Relaxed crystal structures

MgInZrN3 (P4mm), relaxed in r2SCAN:
{"group": "P4mm", "cell": {"a": 3.148, "c": 8.92}, "sites": [["Mg", "1a", 0, 0, 0], ["In", "1b", 0.5, 0.5, 0.2443], ["Zr", "1b", 0.5, 0.5, 0.7568], ["N", "1a", 0, 0, 0.2466], ["N", "1a", 0, 0, 0.7322], ["N", "1b", 0.5, 0.5, 0.9801]]}

MgInZrN3 (C2/m), relaxed in r2SCAN:
{"group": "C2/m", "cell": {"a": 5.633, "b": 9.651, "c": 5.576, "beta": 110.13}, "sites": [["Zr", "4g", 0, 0.1689, 0], ["In", "2b", 0, 0.5, 0], ["In", "2c", 0, 0, 0.5], ["Mg", "4h", 0, 0.3356, 0.5], ["N", "4i", 0.2419, 0, 0.245], ["N", "8j", 0.2533, 0.3267, 0.2415]]}

MgInZrN3 (P63mc), relaxed in r2SCAN:
{"group": "P6_3mc", "cell": {"a": 3.292, "c": 16.289}, "sites": [["N", "2a", 0, 0, 0], ["Mg", "2b", "1/3", "2/3", 0.0852], ["N", "2b", "1/3", "2/3", 0.6632], ["Zr", "2a", 0, 0, 0.24], ["N", "2b", "1/3", "2/3", 0.306], ["In", "2b", "1/3", "2/3", 0.4341]]}

MgInZrN3 (P21), relaxed in r2SCAN:
{"group": "P2_1", "cell": {"a": 7.031, "b": 5.442, "c": 10.565, "beta": 120.07}, "sites": [["Mg", "2a", 0.1686, -0.0004, 0.2237], ["Zr", "2a", 0.6714, 0.0017, 0.2261], ["Mg", "2a", 0.1633, 0, 0.5518], ["Zr", "2a", 0.6683, -0.0008, 0.5544], ["In", "2a", 0.165, 0.0008, 0.889], ["In", "2a", 0.6683, 0.0008, 0.8878], ["N", "2a", 0.1711, 0.3855, 0.2293], ["N", "2a", 0.6722, 0.3825, 0.229], ["N", "2a", 0.1701, 0.392, 0.556], ["N", "2a", 0.6583, 0.3839, 0.5527], ["N", "2a", 0.164, 0.4, 0.8839], ["N", "2a", 0.6587, 0.4005, 0.8832]]}

MgInZrN3 (R3m), relaxed in r2SCAN:
{"group": "R3m", "cell": {"a": 3.367, "c": 25.062}, "sites": [["N", "3a", 0, 0, 0], ["Zr", "3a", 0, 0, 0.3884], ["N", "3a", 0, 0, 0.7589], ["In", "3a", 0, 0, 0.8466], ["N", "3a", 0, 0, 0.5447], ["Mg", "3a", 0, 0, 0.6247]]}

MgInZrN3 (P3m1), relaxed in r2SCAN:
{"group": "P3m1", "cell": {"a": 3.299, "c": 105.289}, "sites": [["N", "1a", 0, 0, 0], ["Mg", "1b", "1/3", "2/3", 0.0129], ["N", "1c", "2/3", "1/3", 0.0253], ["Zr", "1a", 0, 0, 0.0369], ["N", "1b", "1/3", "2/3", 0.048], ["Mg", "1c", "2/3", "1/3", 0.0611], ["N", "1a", 0, 0, 0.0735], ["Zr", "1b", "1/3", "2/3", 0.0851], ["N", "1c", "2/3", "1/3", 0.0963], ["Mg", "1a", 0, 0, 0.1093], ["N", "1b", "1/3", "2/3", 0.1218], ["Zr", "1c", "2/3", "1/3", 0.1333], ["N", "1a", 0, 0, 0.1445], ["Mg", "1b", "1/3", "2/3", 0.1576], ["N", "1c", "2/3", "1/3", 0.17], ["Zr", "1a", 0, 0, 0.1816], ["N", "1b", "1/3", "2/3", 0.1927], ["Mg", "1c", "2/3", "1/3", 0.2058], ["N", "1a", 0, 0, 0.2182], ["Zr", "1b", "1/3", "2/3", 0.2298], ["N", "1c", "2/3", "1/3", 0.241], ["Mg", "1a", 0, 0, 0.254], ["N", "1b", "1/3", "2/3", 0.2665], ["Zr", "1c", "2/3", "1/3", 0.278], ["N", "1a", 0, 0, 0.2892], ["Mg", "1b", "1/3", "2/3", 0.3023], ["N", "1c", "2/3", "1/3", 0.3147], ["Zr", "1a", 0, 0, 0.3263], ["N", "1b", "1/3", "2/3", 0.3374], ["Mg", "1c", "2/3", "1/3", 0.3505], ["N", "1a", 0, 0, 0.3629], ["Zr", "1b", "1/3", "2/3", 0.3745], ["N", "1c", "2/3", "1/3", 0.3857], ["Mg", "1a", 0, 0, 0.3987], ["N", "1b", "1/3", "2/3", 0.4112], ["Zr", "1c", "2/3", "1/3", 0.4228], ["N", "1a", 0, 0, 0.4339], ["Mg", "1b", "1/3", "2/3", 0.447], ["N", "1c", "2/3", "1/3", 0.4594], ["Zr", "1a", 0, 0, 0.471], ["N", "1b", "1/3", "2/3", 0.4821], ["Mg", "1c", "2/3", "1/3", 0.4952], ["N", "1a", 0, 0, 0.5076], ["Zr", "1b", "1/3", "2/3", 0.5192], ["N", "1c", "2/3", "1/3", 0.5304], ["Mg", "1a", 0, 0, 0.5435], ["N", "1b", "1/3", "2/3", 0.5559], ["Zr", "1c", "2/3", "1/3", 0.5675], ["N", "1a", 0, 0, 0.5786], ["Mg", "1b", "1/3", "2/3", 0.5918], ["N", "1c", "2/3", "1/3", 0.604], ["Zr", "1a", 0, 0, 0.6159], ["N", "1b", "1/3", "2/3", 0.626], ["In", "1b", "1/3", "2/3", 0.646], ["N", "1a", 0, 0, 0.6547], ["In", "1a", 0, 0, 0.6747], ["N", "1c", "2/3", "1/3", 0.6833], ["In", "1c", "2/3", "1/3", 0.7034], ["N", "1a", 0, 0, 0.7119], ["In", "1a", 0, 0, 0.732], ["N", "1c", "2/3", "1/3", 0.7406], ["In", "1c", "2/3", "1/3", 0.7607], ["N", "1a", 0, 0, 0.7692], ["In", "1a", 0, 0, 0.7893], ["N", "1c", "2/3", "1/3", 0.7978], ["In", "1c", "2/3", "1/3", 0.8179], ["N", "1a", 0, 0, 0.8264], ["In", "1a", 0, 0, 0.8465], ["N", "1c", "2/3", "1/3", 0.8551], ["In", "1c", "2/3", "1/3", 0.8751], ["N", "1a", 0, 0, 0.8837], ["In", "1a", 0, 0, 0.9038], ["N", "1c", "2/3", "1/3", 0.9124], ["In", "1c", "2/3", "1/3", 0.9324], ["N", "1a", 0, 0, 0.9411], ["In", "1a", 0, 0, 0.961], ["N", "1c", "2/3", "1/3", 0.9698], ["In", "1c", "2/3", "1/3", 0.9897]]}

MgInZrN3 (Pmma), relaxed in r2SCAN:
{"group": "Pmma", "cell": {"a": 4.519, "b": 4.523, "c": 41.655}, "sites": [["Zr", "2e", 0.25, 0, 0.0273], ["N", "2e", 0.25, 0, 0.0801], ["Mg", "2e", 0.25, 0, 0.1363], ["N", "2e", 0.25, 0, 0.1931], ["Zr", "2e", 0.25, 0, 0.2455], ["N", "2e", 0.25, 0, 0.2985], ["In", "2e", 0.25, 0, 0.357], ["N", "2e", 0.25, 0, 0.4136], ["In", "2e", 0.25, 0, 0.4714], ["N", "2e", 0.25, 0, 0.9745], ["Mg", "2e", 0.25, 0, 0.9181], ["N", "2e", 0.25, 0, 0.8618], ["Zr", "2e", 0.25, 0, 0.8088], ["N", "2e", 0.25, 0, 0.7564], ["Mg", "2e", 0.25, 0, 0.6993], ["N", "2e", 0.25, 0, 0.643], ["In", "2e", 0.25, 0, 0.5866], ["N", "2e", 0.25, 0, 0.5286], ["N", "2f", 0.25, 0.5, 0.0291], ["Zr", "2f", 0.25, 0.5, 0.0819], ["N", "2f", 0.25, 0.5, 0.1347], ["Mg", "2f", 0.25, 0.5, 0.191], ["N", "2f", 0.25, 0.5, 0.2481], ["Zr", "2f", 0.25, 0.5, 0.3002], ["N", "2f", 0.25, 0.5, 0.3556], ["In", "2f", 0.25, 0.5, 0.4141], ["N", "2f", 0.25, 0.5, 0.4711], ["Mg", "2f", 0.25, 0.5, 0.9727], ["N", "2f", 0.25, 0.5, 0.9163], ["Zr", "2f", 0.25, 0.5, 0.8635], ["N", "2f", 0.25, 0.5, 0.8108], ["Mg", "2f", 0.25, 0.5, 0.7535], ["N", "2f", 0.25, 0.5, 0.6994], ["In", "2f", 0.25, 0.5, 0.644], ["N", "2f", 0.25, 0.5, 0.5861], ["In", "2f", 0.25, 0.5, 0.5289]]}

MgInZrN3 (P2/c), relaxed in r2SCAN:
{"group": "P2/c", "cell": {"a": 5.627, "b": 28.793, "c": 5.622, "beta": 110.73}, "sites": [["Zr", "2e", 0, 0.0273, 0.25], ["Mg", "2f", 0.5, 0.9727, 0.25], ["N", "4g", 0.2396, 0.0273, 0.0103], ["Zr", "2f", 0.5, 0.0817, 0.25], ["Mg", "2e", 0, 0.9182, 0.25], ["N", "4g", 0.2604, 0.0817, 0.4897], ["Zr", "2f", 0.5, 0.8637, 0.25], ["Mg", "2e", 0, 0.1361, 0.25], ["N", "4g", 0.2604, 0.1364, 0.9897], ["Zr", "2e", 0, 0.8092, 0.25], ["Mg", "2f", 0.5, 0.1908, 0.25], ["N", "4g", 0.2387, 0.1906, 0.5104], ["Zr", "2e", 0, 0.2449, 0.25], ["Mg", "2f", 0.5, 0.7542, 0.25], ["N", "4g", 0.242, 0.2456, 0.0106], ["Zr", "2f", 0.5, 0.2996, 0.25], ["Mg", "2e", 0, 0.699, 0.25], ["N", "4g", 0.2576, 0.2983, 0.4897], ["In", "2e", 0, 0.3566, 0.25], ["In", "2f", 0.5, 0.6447, 0.25], ["N", "4g", 0.2504, 0.3552, -0.0004], ["In", "2f", 0.5, 0.4138, 0.25], ["In", "2e", 0, 0.5875, 0.25], ["N", "4g", 0.2505, 0.4134, 0.4999], ["In", "2e", 0, 0.4714, 0.25], ["In", "2f", 0.5, 0.5289, 0.25], ["N", "4g", 0.2497, 0.4711, -0.0003]]}

MgInZrN3 (Pm), relaxed in r2SCAN:
{"group": "Pm", "cell": {"a": 5.559, "b": 3.284, "c": 50.572, "beta": 88.75}, "sites": [["N", "1a", 0.0004, 0, 0.9976], ["N", "1b", 0.5151, 0.5, 0.0085], ["In", "1b", 0.1529, 0.5, 0.0202], ["N", "1b", -0.0043, 0.5, 0.0578], ["In", "1b", 0.6218, 0.5, 0.0507], ["In", "1a", 0.1181, 0, 0.0798], ["N", "1a", 0.501, 0, 0.0754], ["N", "1a", 0.9881, 0, 0.1193], ["In", "1a", 0.6066, 0, 0.1164], ["In", "1b", 0.1032, 0.5, 0.1422], ["N", "1b", 0.4867, 0.5, 0.1402], ["N", "1b", 0.9763, 0.5, 0.1823], ["In", "1b", 0.5933, 0.5, 0.1807], ["In", "1a", 0.0829, 0, 0.2056], ["N", "1a", 0.4754, 0, 0.2038], ["N", "1a", 0.0973, 0, 0.248], ["In", "1a", 0.4902, 0, 0.2458], ["N", "1b", 0.5993, 0.5, 0.2686], ["In", "1b", 0.9809, 0.5, 0.2715], ["In", "1b", 0.4679, 0.5, 0.3081], ["N", "1b", 0.0855, 0.5, 0.3126], ["N", "1a", 0.591, 0, 0.33], ["In", "1a", 0.9647, 0, 0.3372], ["In", "1a", 0.4334, 0, 0.3676], ["N", "1a", 0.0717, 0, 0.3795], ["N", "1b", 0.5858, 0.5, 0.3902], ["Mg", "1b", 0.2846, 0.5, 0.4159], ["Zr", "1a", 0.8026, 0, 0.4083], ["N", "1b", 0.9368, 0.5, 0.4349], ["N", "1a", 0.4506, 0, 0.4387], ["Zr", "1b", 0.613, 0.5, 0.462], ["Mg", "1a", 0.1114, 0, 0.4636], ["N", "1b", 0.2842, 0.5, 0.489], ["N", "1a", 0.7616, 0, 0.4875], ["Mg", "1b", 0.9331, 0.5, 0.5141], ["Zr", "1a", 0.4339, 0, 0.5139], ["N", "1b", 0.5798, 0.5, 0.5392], ["N", "1a", 0.105, 0, 0.5402], ["Zr", "1b", 0.251, 0.5, 0.5654], ["Mg", "1a", 0.751, 0, 0.5654], ["N", "1b", 0.9223, 0.5, 0.5915], ["N", "1a", 0.3965, 0, 0.5907], ["Mg", "1b", 0.5677, 0.5, 0.6168], ["Zr", "1a", 0.0677, 0, 0.6168], ["N", "1b", 0.213, 0.5, 0.6421], ["N", "1a", 0.7389, 0, 0.6429], ["Zr", "1b", 0.8842, 0.5, 0.6682], ["Mg", "1a", 0.3842, 0, 0.6682], ["N", "1b", 0.5554, 0.5, 0.6943], ["N", "1a", 0.0295, 0, 0.6935], ["Mg", "1b", 0.2007, 0.5, 0.7196], ["Zr", "1a", 0.7007, 0, 0.7196], ["N", "1b", 0.846, 0.5, 0.7449], ["N", "1a", 0.3719, 0, 0.7457], ["Zr", "1b", 0.5172, 0.5, 0.771], ["Mg", "1a", 0.0172, 0, 0.771], ["N", "1b", 0.1884, 0.5, 0.7971], ["N", "1a", 0.6626, 0, 0.7963], ["Mg", "1b", 0.8339, 0.5, 0.8224], ["Zr", "1a", 0.3339, 0, 0.8224], ["N", "1b", 0.4799, 0.5, 0.8477], ["N", "1a", 0.0052, 0, 0.8486], ["Zr", "1b", 0.1511, 0.5, 0.8739], ["Mg", "1a", 0.6518, 0, 0.8737], ["N", "1b", 0.8234, 0.5, 0.9003], ["N", "1a", 0.3008, 0, 0.8988], ["Mg", "1b", 0.4737, 0.5, 0.9241], ["Zr", "1a", -0.0281, 0, 0.9258], ["N", "1b", 0.1347, 0.5, 0.9491], ["N", "1a", 0.6485, 0, 0.953], ["Zr", "1b", 0.783, 0.5, 0.9796], ["Mg", "1a", 0.3004, 0, 0.9718]]}

MgInZrN3 (Imm2), relaxed in r2SCAN:
{"group": "Imm2", "cell": {"a": 3.247, "b": 4.542, "c": 9.609}, "sites": [["Zr", "2a", 0, 0, 0], ["Mg", "2a", 0, 0, 0.3346], ["In", "2a", 0, 0, 0.6697], ["N", "2b", 0, 0.5, 0.9984], ["N", "2b", 0, 0.5, 0.344], ["N", "2b", 0, 0.5, 0.6618]]}

MgInZrN3 (P21/m), relaxed in r2SCAN:
{"group": "P2_1/m", "cell": {"a": 6.472, "b": 3.243, "c": 27.322, "beta": 96.73}, "sites": [["Mg", "2e", 0.0139, 0.25, 0.2965], ["Mg", "2e", 0.0946, 0.25, 0.4593], ["Mg", "2e", 0.1745, 0.25, 0.622], ["Mg", "2e", 0.2632, 0.25, 0.786], ["In", "2e", 0.3537, 0.25, 0.9565], ["In", "2e", 0.4432, 0.25, 0.1303], ["In", "2e", 0.8532, 0.25, 0.9563], ["In", "2e", 0.935, 0.25, 0.1298], ["Zr", "2e", 0.544, 0.25, 0.2965], ["Zr", "2e", 0.6219, 0.25, 0.4593], ["Zr", "2e", 0.7023, 0.25, 0.6221], ["Zr", "2e", 0.7768, 0.25, 0.7843], ["N", "2e", 0.0746, 0.25, 0.3779], ["N", "2e", 0.1549, 0.25, 0.5407], ["N", "2e", 0.2347, 0.25, 0.7032], ["N", "2e", 0.3112, 0.25, 0.8694], ["N", "2e", 0.3959, 0.25, 0.0433], ["N", "2e", 0.4705, 0.25, 0.2162], ["N", "2e", 0.5504, 0.25, 0.3779], ["N", "2e", 0.6314, 0.25, 0.5407], ["N", "2e", 0.7135, 0.25, 0.7039], ["N", "2e", 0.8093, 0.25, 0.8694], ["N", "2e", 0.8972, 0.25, 0.0437], ["N", "2e", 0.9938, 0.25, 0.2154]]}

MgZrN2 (Pmmn), relaxed in r2SCAN:
{"group": "Pmmn", "origin": 2, "cell": {"a": 3.217, "b": 4.443, "c": 6.403}, "sites": [["Mg", "2a", 0.25, 0.25, 0.116], ["Zr", "2a", 0.25, 0.25, 0.6423], ["N", "2b", 0.25, 0.75, 0.1332], ["N", "2b", 0.25, 0.75, 0.6133]]}
